Relaxed structures from a DFT study of Al substituting for Ni at the asymmetric 52.2° grain boundary (3 -4 0)/(2 -11 10) (Σ75) in CsCl-type NiAl

They can include metastable forms and reference structures, such as a clean host or a free molecule. Learned potentials proposed many of the starting structures, and made any amorphous part.

A form of the boundary (Al173Ni141), relaxed in r2SCAN:
314
Lattice="8.5913 0 0.0013 -2.8638 14.3188 0.0071 0.5564 -3.9465 32.0347" pbc="T T T"
Al 0 0 0
Al 2.872 -0.002 0.012
Ni -1.443 12.292 0.286
Ni 1.42 12.309 0.34
Ni 4.29 12.329 0.318
Al -0.005 10.3 0.532
Al 2.87 10.305 0.535
Al 5.691 10.308 0.54
Ni -1.457 8.323 0.841
Ni 1.434 8.313 0.797
Ni 4.302 8.298 0.791
Al 0.01 6.319 1.173
Al 2.879 6.306 1.198
Al 5.72 6.317 1.181
Ni 7.174 4.33 1.443
Ni 1.443 4.315 1.507
Ni 4.308 4.303 1.491
Al 2.865 2.287 1.645
Al 5.765 2.313 1.73
Al -0.014 2.299 1.757
Ni 7.147 0.256 1.922
Ni 1.425 0.263 2.031
Ni 4.306 0.308 1.992
Al 0.014 12.611 2.314
Al 2.828 12.595 2.335
Al 5.691 12.597 2.293
Ni 1.413 10.527 2.516
Ni -1.459 10.628 2.506
Ni 4.288 10.598 2.585
Al -0.063 8.574 2.834
Al 2.897 8.567 2.776
Al 5.75 8.601 2.906
Ni 1.449 6.586 3.215
Ni 7.155 6.554 3.168
Ni 4.339 6.609 3.292
Al 0.015 4.582 3.474
Al 2.891 4.629 3.526
Al 5.778 4.582 3.469
Ni 4.222 2.615 3.625
Ni 1.549 2.605 3.663
Al 0.036 0.548 3.946
Al 5.718 0.599 3.895
Al 2.871 0.568 3.981
Ni -1.481 12.842 4.27
Ni 4.264 12.918 4.337
Al -0.016 10.897 4.461
Al 2.82 10.913 4.529
Al 5.649 10.881 4.583
Ni 1.381 12.991 4.573
Ni 1.452 8.817 4.654
Ni 4.211 8.884 4.819
Al 0.004 6.915 5.163
Al 2.876 6.785 5.307
Al 5.747 6.902 5.288
Al -0.09 2.738 5.39
Al 5.839 2.793 5.431
Ni 4.416 4.733 5.564
Ni 1.443 4.78 5.638
Ni 7.262 4.929 5.555
Ni 7.148 0.756 5.725
Al 2.93 2.681 5.752
Al 2.352 -0.725 6.387
Ni -1.435 11.33 6.391
Al -0.094 9.284 6.485
Al 4.98 0.128 6.576
Al 5.374 13.122 6.594
Al 2.66 9.069 6.658
Ni 4.044 11.023 6.688
Al 1.442 11.729 6.686
Al 5.839 9.33 6.821
Ni 0.674 1.073 7.217
Ni -1.404 7.23 7.253
Ni 4.684 2.571 7.534
Al 0.988 3.45 7.598
Al 3.182 5.032 7.583
Al 7.071 1.897 7.665
Al 6.068 4.657 7.657
Al 0.709 6.089 7.721
Al 2.805 1.278 8.169
Al 4.934 7.107 8.201
Ni 2.58 7.575 8.494
Ni 1.69 10.253 8.546
Al -0.592 11.137 8.623
Ni 5.607 11.564 8.642
Ni 0.933 13.234 8.603
Al 4.046 9.707 8.845
Al 3.249 12.349 8.766
Al 0.172 8.461 8.851
Al 1.079 -0.635 8.971
Al 5.129 0.821 9.313
Al 0.306 1.954 9.567
Ni 6.382 2.878 9.62
Al 4.01 3.39 9.687
Ni 1.688 4.181 9.704
Al -0.667 4.704 9.852
Ni 5.534 5.389 9.997
Al 3.157 6.029 10.173
Ni 0.782 6.66 10.199
Al 6.914 7.344 10.219
Ni 4.556 7.976 10.451
Al 6.072 10.024 10.543
Al 2.187 8.793 10.554
Al 1.253 11.385 10.675
Ni -1.243 12.12 10.78
Al 4.971 12.664 10.847
Ni 5.493 -0.881 10.97
Al 3.119 -0.215 10.968
Ni 0.742 0.349 11.297
Al 6.973 1.072 11.317
Ni 4.624 1.761 11.505
Al 2.191 2.398 11.494
Ni -0.203 3.037 11.65
Al 6.026 3.782 11.818
Ni 3.618 4.37 11.871
Al 1.234 5.067 11.978
Ni -1.117 5.805 12.029
Al 5.049 6.399 12.207
Ni 2.644 7.148 12.303
Al 0.235 7.831 12.278
Ni 6.411 8.465 12.405
Al 4.074 9.179 12.506
Al -0.681 10.454 12.593
Ni 1.675 9.808 12.675
Ni 5.561 11.128 12.771
Al 3.146 11.771 12.784
Ni 0.762 12.438 12.826
Al 1.257 -1.223 13.044
Ni 7.454 -0.58 13.068
Al 5.071 0.091 13.223
Ni 2.692 0.76 13.255
Al 0.3 1.44 13.457
Ni 6.503 2.105 13.556
Al 4.112 2.779 13.669
Ni 1.74 3.443 13.72
Al -0.659 4.137 13.837
Ni 5.532 4.799 13.983
Al 3.14 5.472 14.046
Ni 0.755 6.19 14.098
Al 6.949 6.833 14.221
Ni 4.549 7.516 14.333
Al 2.161 8.194 14.453
Ni -0.231 8.874 14.454
Al 5.977 9.514 14.602
Ni 3.575 10.202 14.674
Al 1.212 10.877 14.797
Ni -1.169 11.494 14.838
Ni 5.583 -1.489 15.035
Al 5.058 12.172 14.961
Al 3.169 -0.844 15.121
Ni 0.803 -0.177 15.256
Al 6.998 0.485 15.342
Ni 4.606 1.132 15.405
Al 2.218 1.813 15.516
Ni -0.187 2.492 15.634
Al 6.029 3.157 15.75
Ni 3.636 3.84 15.837
Al 1.24 4.516 15.899
Ni -1.151 5.195 16.018
Al 5.049 5.874 16.138
Ni 2.653 6.549 16.199
Al 0.26 7.233 16.287
Ni 6.476 7.897 16.403
Al 4.07 8.576 16.521
Ni 1.682 9.257 16.632
Al -0.709 9.904 16.695
Ni 5.486 10.566 16.781
Al 3.119 11.233 16.915
Ni 0.706 11.878 17.002
Al 1.231 -1.783 17.075
Ni 7.457 -1.105 17.198
Al 5.077 -0.488 17.24
Ni 2.713 0.187 17.362
Al 0.312 0.875 17.435
Ni 6.52 1.515 17.583
Al 4.127 2.195 17.583
Ni 1.739 2.873 17.704
Al -0.66 3.556 17.816
Ni 5.534 4.2 17.939
Al 3.149 4.918 17.99
Ni 0.757 5.59 18.053
Al 6.948 6.252 18.199
Ni 4.549 6.946 18.317
Al 2.176 7.611 18.368
Ni -0.214 8.284 18.481
Al 5.989 8.949 18.58
Ni 3.596 9.63 18.782
Al 1.218 10.298 18.814
Ni -1.165 10.969 18.969
Al 5.032 11.612 18.992
Ni 5.527 -2.049 19.211
Al 3.143 -1.382 19.253
Ni 0.728 -0.738 19.266
Al 6.97 -0.065 19.444
Ni 4.614 0.581 19.362
Al 2.215 1.21 19.531
Ni -0.122 1.924 19.632
Ni 3.645 3.242 19.733
Al 6.053 2.558 19.758
Al 1.24 3.99 19.829
Ni 7.405 4.584 20.008
Al 5.055 5.322 20.059
Ni 2.67 6.02 20.166
Al 0.263 6.607 20.219
Ni 6.492 7.352 20.387
Al 4.098 7.991 20.543
Ni 1.665 8.628 20.531
Al -0.684 9.317 20.719
Ni 5.547 10.04 20.74
Al 3.17 10.604 21.068
Ni 0.795 11.27 21.066
Al 1.318 -2.275 21.19
Ni 7.532 -1.731 21.257
Al 5.036 -0.996 21.361
Al 0.216 0.365 21.493
Al 4.102 1.596 21.483
Ni 1.733 2.413 21.586
Al -0.625 3.046 21.817
Ni 5.506 3.729 21.838
Al 3.131 4.36 21.864
Ni 0.754 5 22.04
Al 6.956 5.685 22.185
Ni 4.601 6.208 22.333
Al 2.279 6.999 22.35
Ni -0.093 7.511 22.417
Al 5.983 8.436 22.47
Al 1.16 9.568 22.723
Al 5.21 11.025 23.066
Al 2.243 0.682 23.191
Al 6.117 1.928 23.186
Al 3.039 -1.96 23.27
Ni 5.356 -2.845 23.433
Ni 0.682 -1.175 23.395
Al 6.881 -0.747 23.414
Ni 4.599 0.137 23.49
Ni 3.708 2.814 23.543
Al 1.355 3.282 23.835
Al 3.483 9.112 23.868
Al 5.58 4.3 24.316
Al 0.221 5.733 24.38
Al 5.301 6.94 24.439
Al -0.783 8.492 24.371
Al 3.107 5.357 24.454
Ni 1.604 7.818 24.503
Ni 7.693 3.16 24.784
Ni 5.615 9.317 24.82
Al 0.45 1.06 25.215
Ni 2.245 -0.634 25.349
Al 0.914 -2.733 25.442
Al 4.847 -1.34 25.35
Al 3.629 1.32 25.378
Al 1.309 10.262 25.461
Ni 7.723 -0.941 25.646
Al 6.382 1.105 25.552
Al 3.937 11.114 25.65
Al 3.358 7.708 26.284
Ni -0.859 9.633 26.312
Ni 4.846 5.61 26.399
Ni -0.973 5.46 26.482
Ni 1.872 5.656 26.472
Al 0.45 7.596 26.605
Al 6.378 7.652 26.647
Al 0.542 3.487 26.748
Al 3.413 3.604 26.73
Al 6.284 3.475 26.873
Ni 2.078 1.506 27.218
Ni 4.837 1.572 27.383
Ni 4.907 -2.602 27.463
Al 0.64 -0.492 27.454
Al 3.469 -0.524 27.508
Al 6.304 -0.508 27.576
Ni 2.025 -2.529 27.7
Ni 7.77 -2.453 27.767
Al 0.57 9.79 28.142
Al 3.418 9.821 28.056
Al 6.253 9.841 28.09
Ni 2.067 7.774 28.412
Ni 4.74 7.785 28.374
Al 3.398 5.761 28.511
Al 0.511 5.807 28.568
Al 6.274 5.807 28.562
Ni 1.95 3.78 28.745
Ni 4.84 3.803 28.822
Ni -0.867 3.835 28.869
Al 0.539 1.789 29.13
Al 6.351 1.815 29.202
Al 3.391 1.822 29.261
Ni 2 -0.209 29.451
Ni 7.748 -0.239 29.531
Ni 4.875 -0.138 29.521
Al 0.597 -2.208 29.744
Al 3.461 -2.206 29.701
Al 6.274 -2.222 29.723
Ni 1.982 10.081 30.045
Ni 4.864 10.126 30.006
Ni -0.858 10.133 30.115
Al 0.524 8.077 30.307
Al 6.303 8.09 30.28
Al 3.424 8.102 30.392
Ni 1.981 6.086 30.546
Ni 4.846 6.074 30.53
Ni -0.886 6.06 30.594
Al 3.409 4.083 30.839
Al 0.569 4.072 30.856
Al 6.278 4.07 30.864
Ni 1.986 2.091 31.245
Ni 4.855 2.076 31.239
Ni 7.745 2.066 31.195
Al 0.598 0.082 31.497
Al 3.418 0.084 31.502
Al 6.294 0.089 31.504
Ni 1.998 -1.94 31.719
Ni 4.869 -1.919 31.697
Ni 7.732 -1.903 31.751
Al 6.28 -3.928 32.018

A form of the boundary (Al173Ni141), relaxed in r2SCAN:
314
Lattice="8.5913 0 0.0037 -2.8638 14.3188 0.0007 0.4764 -3.4874 32.2476" pbc="T T T"
Al 0 0 0
Al 2.881 0 0.028
Ni -1.45 12.296 0.29
Ni 1.425 12.32 0.319
Ni 4.289 12.331 0.332
Al 0.004 10.31 0.52
Al 2.857 10.309 0.516
Al 5.689 10.307 0.525
Ni -1.445 8.315 0.824
Ni 1.416 8.311 0.783
Ni 4.302 8.295 0.788
Al 0.013 6.309 1.175
Al 2.86 6.294 1.188
Al 5.733 6.306 1.177
Ni 1.424 4.29 1.518
Ni 4.314 4.309 1.509
Ni 7.182 4.319 1.459
Al 2.867 2.272 1.664
Al 5.77 2.294 1.733
Al -0.013 2.291 1.757
Ni 7.157 0.274 1.915
Ni 1.426 0.275 2.072
Ni 4.309 0.291 2.079
Al -0.006 12.615 2.297
Al 2.881 12.605 2.336
Al 5.684 12.61 2.329
Ni 4.258 10.532 2.538
Ni -1.453 10.622 2.464
Ni 1.418 10.575 2.531
Al 2.836 8.549 2.74
Al -0.059 8.585 2.838
Al 5.751 8.561 2.863
Ni 7.183 6.532 3.159
Ni 1.398 6.595 3.225
Ni 4.32 6.559 3.204
Al 0.015 4.551 3.534
Al 2.865 4.619 3.507
Al 5.794 4.558 3.474
Ni 4.259 2.595 3.624
Ni 1.529 2.587 3.67
Al 0.006 0.606 3.98
Al 5.77 0.605 3.977
Al 2.856 0.531 4.117
Ni -1.461 12.841 4.335
Ni 1.421 12.913 4.328
Al 5.694 10.834 4.426
Al -0.06 10.857 4.46
Al 2.796 10.925 4.537
Ni 4.158 8.834 4.697
Ni 1.444 8.886 4.705
Ni 4.289 12.896 4.653
Al 2.861 6.835 5.203
Al 5.718 6.82 5.202
Al 0.01 6.95 5.212
Al 5.837 2.816 5.515
Ni 4.388 4.769 5.521
Al 0.019 2.842 5.635
Al 2.969 2.784 5.62
Ni 7.245 4.967 5.561
Ni 1.514 4.834 5.725
Ni 7.217 0.858 5.843
Al 5.708 9.098 6.441
Al 0.115 12.75 6.382
Al 5.493 -0.681 6.494
Ni -1.721 11.219 6.48
Al -2.623 13.497 6.517
Al -0.116 9.382 6.567
Al 2.712 9.156 6.679
Al 4.333 11.426 6.739
Ni -1.394 7.201 7.206
Al 2.959 0.904 7.545
Ni 0.59 1.305 7.471
Ni 4.426 2.895 7.581
Al 3.277 5.405 7.562
Al 6.056 4.817 7.699
Al 6.922 1.999 7.771
Al 1.694 3.345 7.806
Al 0.695 6.03 7.846
Al 5.017 7.304 8.349
Ni 2.593 7.727 8.566
Ni 6.558 9.303 8.581
Ni 1.749 10.435 8.588
Al -0.577 11.3 8.688
Ni 1.031 13.258 8.665
Ni 5.617 11.8 8.79
Al 0.241 8.579 8.895
Al 4.103 9.837 8.873
Al 3.26 12.47 9.019
Al 1.121 -0.372 9.108
Al 4.923 1.051 9.339
Al 0.223 2.249 9.635
Ni 6.268 3.094 9.675
Al 3.904 3.625 9.768
Ni 1.597 4.421 9.869
Al -0.752 4.922 9.969
Ni 5.484 5.599 10.111
Al 3.137 6.256 10.29
Ni 0.777 6.845 10.316
Al 6.936 7.598 10.348
Ni 4.582 8.196 10.551
Al 2.201 9.009 10.621
Al 6.069 10.285 10.715
Al 1.222 11.578 10.751
Ni -1.214 12.368 10.897
Al 4.99 12.92 10.973
Ni 5.451 -0.654 11.056
Al 3.096 -0.001 11.113
Ni 0.714 0.604 11.396
Al 6.912 1.295 11.368
Ni 4.557 1.978 11.561
Al 2.138 2.625 11.606
Ni -0.25 3.253 11.766
Al 5.98 3.994 11.908
Ni 3.579 4.592 11.976
Al 1.195 5.294 12.115
Ni -1.155 6.029 12.138
Al 5.02 6.623 12.315
Ni 2.609 7.38 12.417
Al 0.22 8.053 12.383
Ni 6.391 8.68 12.552
Al 4.055 9.397 12.604
Al -0.697 10.676 12.713
Ni 1.663 10.026 12.757
Ni 5.532 11.354 12.887
Al 3.118 12 12.872
Ni 0.732 12.654 12.928
Al 1.224 -0.989 13.152
Ni 7.418 -0.339 13.166
Al 5.032 0.321 13.312
Ni 2.654 0.995 13.389
Al 0.262 1.666 13.563
Ni 6.467 2.323 13.634
Al 4.079 2.997 13.762
Ni 1.711 3.67 13.839
Al -0.7 4.359 13.943
Ni 5.493 5.016 14.08
Al 3.106 5.699 14.154
Ni 0.713 6.416 14.225
Al 6.916 7.05 14.336
Ni 4.514 7.742 14.436
Al 2.129 8.422 14.558
Ni -0.258 9.093 14.564
Al 5.947 9.738 14.719
Ni 3.551 10.434 14.773
Al 1.182 11.097 14.898
Ni -1.204 11.718 14.945
Ni 5.54 -1.262 15.127
Al 5.021 12.404 15.066
Al 3.135 -0.626 15.231
Ni 0.767 0.047 15.366
Al 6.958 0.712 15.442
Ni 4.57 1.352 15.508
Al 2.183 2.036 15.628
Ni -0.217 2.719 15.734
Al 5.994 3.375 15.841
Ni 3.597 4.057 15.939
Al 1.205 4.742 16.011
Ni -1.187 5.418 16.124
Al 5.013 6.094 16.237
Ni 2.621 6.779 16.309
Al 0.224 7.461 16.407
Ni 6.435 8.117 16.514
Al 4.035 8.8 16.62
Ni 1.648 9.484 16.74
Al -0.741 10.124 16.806
Ni 5.451 10.789 16.882
Al 3.083 11.461 17.017
Ni 0.678 12.098 17.12
Al 1.197 -1.568 17.182
Ni 7.422 -0.882 17.303
Al 5.036 -0.261 17.35
Ni 2.667 0.402 17.475
Al 0.271 1.097 17.529
Ni 6.476 1.743 17.684
Al 4.089 2.413 17.689
Ni 1.704 3.093 17.811
Al -0.698 3.786 17.911
Ni 5.505 4.42 18.023
Al 3.112 5.137 18.094
Ni 0.725 5.82 18.167
Al 6.917 6.477 18.304
Ni 4.507 7.165 18.409
Al 2.138 7.839 18.485
Ni -0.249 8.513 18.614
Al 5.956 9.17 18.685
Ni 3.564 9.841 18.858
Al 1.186 10.515 18.936
Ni -1.2 11.175 19.081
Al 4.994 11.825 19.096
Ni 5.485 -1.818 19.32
Al 3.1 -1.164 19.376
Ni 0.686 -0.518 19.361
Al 6.915 0.159 19.534
Ni 4.555 0.809 19.491
Al 2.163 1.439 19.644
Ni -0.173 2.155 19.696
Ni 3.609 3.456 19.831
Al 5.998 2.783 19.865
Al 1.198 4.213 19.933
Ni 7.373 4.807 20.11
Al 5.023 5.541 20.133
Ni 2.639 6.244 20.272
Al 0.238 6.842 20.34
Ni 6.468 7.582 20.482
Al 4.08 8.21 20.642
Ni 1.661 8.858 20.687
Al -0.694 9.541 20.88
Ni 5.504 10.232 20.852
Al 3.122 10.837 21.134
Ni 0.767 11.49 21.191
Al 1.228 -2.084 21.275
Ni 7.432 -1.532 21.35
Al 4.996 -0.742 21.497
Al 0.149 0.551 21.533
Al 4.017 1.826 21.627
Ni 1.635 2.64 21.697
Al -0.718 3.238 21.9
Ni 5.441 3.991 21.932
Al 3.081 4.58 21.958
Ni 0.734 5.236 22.137
Al 6.97 5.913 22.279
Ni 4.621 6.414 22.379
Al 2.314 7.211 22.48
Ni -0.05 7.742 22.573
Al 5.995 8.587 22.613
Al 1.295 9.784 22.908
Al 5.097 11.208 23.14
Al 2.958 -1.634 23.229
Al 2.115 0.999 23.375
Al 5.977 2.257 23.353
Ni 0.601 -0.964 23.458
Ni 5.187 -2.422 23.583
Al 6.795 -0.464 23.56
Ni 4.468 0.401 23.66
Ni -0.34 1.533 23.667
Ni 3.625 3.109 23.681
Al 1.201 3.532 23.898
Al 5.523 4.806 24.402
Al 4.524 7.491 24.442
Al 0.162 6.019 24.549
Al -0.704 8.837 24.477
Al 2.941 5.431 24.685
Ni 1.792 7.941 24.667
Al 3.258 9.932 24.703
Ni 5.628 9.531 24.777
Ni 7.612 3.635 25.042
Al 1.885 -0.59 25.509
Al 3.505 1.68 25.569
Al 8.841 -2.662 25.731
Al 6.334 1.454 25.681
Ni 7.938 -0.384 25.767
Al 0.51 1.737 25.807
Al 0.725 11.517 25.754
Al 6.103 -1.915 25.866
Ni -1 9.977 26.405
Ni 4.704 6.002 26.523
Al 6.199 7.994 26.613
Al 3.249 8.051 26.628
Ni -1.028 5.869 26.687
Ni 1.83 6.067 26.727
Al 0.38 8.02 26.733
Al 6.208 3.886 27.036
Al 0.499 4.016 27.046
Al 3.357 4.001 27.045
Ni 4.774 1.949 27.542
Ni 1.929 -2.06 27.595
Ni 2.06 2.002 27.551
Al 3.422 -0.089 27.71
Al 0.524 0.002 27.822
Al 6.278 -0.021 27.788
Ni 4.797 -2.078 27.92
Ni 7.679 -2.005 27.913
Al 3.362 10.305 28.131
Al 0.448 10.231 28.271
Al 6.212 10.23 28.268
Ni 1.959 8.241 28.624
Ni 4.689 8.249 28.578
Al 3.353 6.217 28.74
Al 6.203 6.285 28.714
Al 0.423 6.278 28.773
Ni 4.82 4.241 29.023
Ni 1.898 4.277 29.044
Ni -0.966 4.304 29.088
Al 0.467 2.275 29.385
Al 6.277 2.251 29.41
Al 3.382 2.286 29.508
Ni 1.959 0.304 29.71
Ni 4.8 0.261 29.717
Ni 7.671 0.214 29.784
Al 0.534 -1.774 29.919
Al 3.337 -1.769 29.912
Al 6.224 -1.779 29.95
Ni 1.909 10.545 30.169
Ni 4.792 10.561 30.176
Ni -0.939 10.562 30.333
Al 0.448 8.541 30.515
Al 6.231 8.545 30.491
Al 3.35 8.564 30.584
Ni 1.904 6.526 30.739
Ni 4.794 6.546 30.73
Ni -0.964 6.517 30.789
Al 0.485 4.53 31.07
Al 3.358 4.542 31.06
Al 6.205 4.526 31.072
Ni 7.663 2.521 31.424
Ni 1.916 2.54 31.46
Ni 4.802 2.525 31.465
Al 0.529 0.529 31.723
Al 3.361 0.527 31.732
Al 6.214 0.525 31.728
Ni 1.929 -1.495 31.916
Ni 4.792 -1.484 31.929
Ni 7.667 -1.46 31.958
Al 6.2 -3.483 32.219
